Relaxed surfaces of YCu2Sb2 (Cmcm)

Miller indices refer to the conventional cell with roughly a = 4.3 Å, b = 22.4 Å, c = 4.3 Å. A slab's termination, or an adsorbate's site, needn't be the most stable one. Unless it was free, the lattice is the bulk crystal's, which may come from another functional.

A (010) slab (4 Cu, 4 Sb and 2 Y atoms), relaxed in r2SCAN with the first 4 atoms held:
10
Lattice="4.2814 0 0 0 4.2955 0 0 0 24.0434" pbc="T T F"
Sb 1.07 2.148 6.166
Sb 3.211 0 6.495
Y 1.07 0 8.852
Sb 3.211 2.148 9.812
Cu 1.07 2.148 11.321
Cu 3.211 0 11.372
Cu 1.07 0 12.565
Cu 3.211 2.148 12.618
Sb 1.07 2.148 14.471
Y 3.211 0 14.626

A (010) slab (4 Cu, 4 Sb and 2 Y atoms), relaxed in r2SCAN with the first 6 atoms held:
10
Lattice="4.2814 0 0 0 4.2955 0 0 0 24.0434" pbc="T T F"
Y 3.211 0 6.879
Sb 1.07 2.148 7.039
Cu 1.07 0 8.907
Cu 3.211 2.148 8.895
Cu 3.211 0 10.185
Cu 1.07 2.148 10.196
Sb 3.211 2.148 11.73
Y 1.07 0 12.628
Sb 3.211 0 15.011
Sb 1.07 2.148 15.308

A (010) slab with H2O added as an adsorbate (8 Cu, 2 H, 1 O, 8 Sb and 4 Y atoms), relaxed in r2SCAN with the first 8 atoms held:
23
Lattice="4.2814 4.2955 0 -4.2814 4.2955 0 0 0 24.0434" pbc="T T F"
Sb 1.07 2.148 6.166
Sb 1.07 6.443 6.166
Sb -1.07 4.296 6.495
Sb 3.211 4.296 6.495
Y -3.211 4.296 8.852
Y 1.07 4.296 8.852
Sb -1.07 2.148 9.812
Sb -1.07 6.443 9.812
Cu 1.073 1.63 11.357
Cu -0.988 4.348 11.352
Cu 3.179 4.342 11.384
Cu 1.085 5.733 11.441
Cu -3.178 3.748 12.282
Cu -1.082 2.268 12.54
Cu -1.039 6.522 12.561
Cu 1.086 3.642 12.7
Sb 1.132 6.461 14.365
Y 3.38 4.42 14.482
Y -1.081 4.392 14.636
Sb 1.171 2.347 15.109
O -1.211 4.271 17.062
H -1.008 3.366 17.338
H -2.099 4.485 17.379

A (010) slab with NH3 added as an adsorbate (8 Cu, 3 H, 1 N, 8 Sb and 4 Y atoms), relaxed in r2SCAN with the first 8 atoms held:
24
Lattice="4.2814 4.2955 0 -4.2814 4.2955 0 0 0 24.0434" pbc="T T F"
Sb 1.07 2.148 6.166
Sb 1.07 6.443 6.166
Sb -1.07 4.296 6.495
Sb 3.211 4.296 6.495
Y -3.211 4.296 8.852
Y 1.07 4.296 8.852
Sb -1.07 2.148 9.812
Sb -1.07 6.443 9.812
Cu 1.078 1.609 11.36
Cu 3.206 4.336 11.38
Cu -0.978 4.356 11.357
Cu 1.085 5.741 11.429
Cu -3.162 3.731 12.294
Cu -1.076 2.268 12.518
Cu -1.043 6.518 12.596
Cu 1.113 3.653 12.66
Sb 1.205 6.469 14.411
Y 3.477 4.453 14.459
Y -0.976 4.353 14.645
Sb 1.32 2.342 15.02
N -0.949 4.37 17.156
H -1.597 3.685 17.531
H -0.02 4.136 17.492
H -1.214 5.284 17.509

A (010) slab (8 Cu, 8 Sb and 4 Y atoms), relaxed in r2SCAN with the first 8 atoms held:
20
Lattice="4.2814 4.2955 0 -4.2814 4.2955 0 0 0 24.0434" pbc="T T F"
Sb 1.07 2.148 6.166
Sb 1.07 6.443 6.166
Sb -1.07 4.296 6.495
Sb 3.211 4.296 6.495
Y -3.211 4.296 8.852
Y 1.07 4.296 8.852
Sb -1.07 2.148 9.812
Sb -1.07 6.443 9.812
Cu 1.069 1.621 11.361
Cu -1.016 4.342 11.367
Cu 3.154 4.343 11.368
Cu 1.069 5.725 11.44
Cu -3.212 3.738 12.281
Cu -1.096 2.243 12.549
Cu -1.049 6.538 12.546
Cu 1.069 3.637 12.699
Sb 1.069 6.455 14.37
Y -1.169 4.404 14.524
Y 3.307 4.404 14.523
Sb 1.069 2.359 15.105

A (131) slab (16 Cu, 16 Sb and 8 Y atoms), relaxed in r2SCAN:
40
Lattice="6.0648 0 0 1.5013 12.0798 0 0 0 25.6222" pbc="T T F"
Sb 2.245 6.744 8.139
Cu 3.983 8.625 8.108
Y 5.322 5.793 8.293
Cu 6.531 8.589 8.314
Sb 0.759 2.979 8.4
Sb 3.772 3.003 8.401
Sb 3.815 11.248 8.498
Y 5.293 0.193 9.188
Cu 2.393 9.533 9.837
Cu 5.127 9.535 9.977
Cu 3.592 7.486 10.392
Cu 6.991 7.642 10.58
Y 2.251 4.78 10.757
Sb 0.753 2.016 11.311
Sb 3.809 2.023 11.319
Sb 5.302 5.707 11.272
Sb 6.857 10.329 11.693
Y 3.814 11.33 11.91
Cu 5.129 8.398 12.187
Cu 2.425 8.332 12.414
Cu 6.722 6.693 13.208
Cu 4.018 6.627 13.435
Y 5.334 3.695 13.713
Sb 2.29 4.696 13.929
Sb 0.828 0.93 14.311
Sb 3.837 0.922 14.303
Sb 3.845 9.318 14.35
Y 6.896 10.245 14.865
Cu 2.156 7.383 15.042
Cu 5.555 7.539 15.23
Cu 4.021 5.49 15.646
Cu 0.689 5.492 15.785
Y 2.353 2.752 16.434
Sb 5.332 3.777 17.125
Sb 2.324 12.046 17.222
Sb 5.375 12.022 17.222
Cu 2.616 6.436 17.308
Y 3.825 9.232 17.329
Cu 5.164 6.4 17.515
Sb 6.902 8.281 17.483
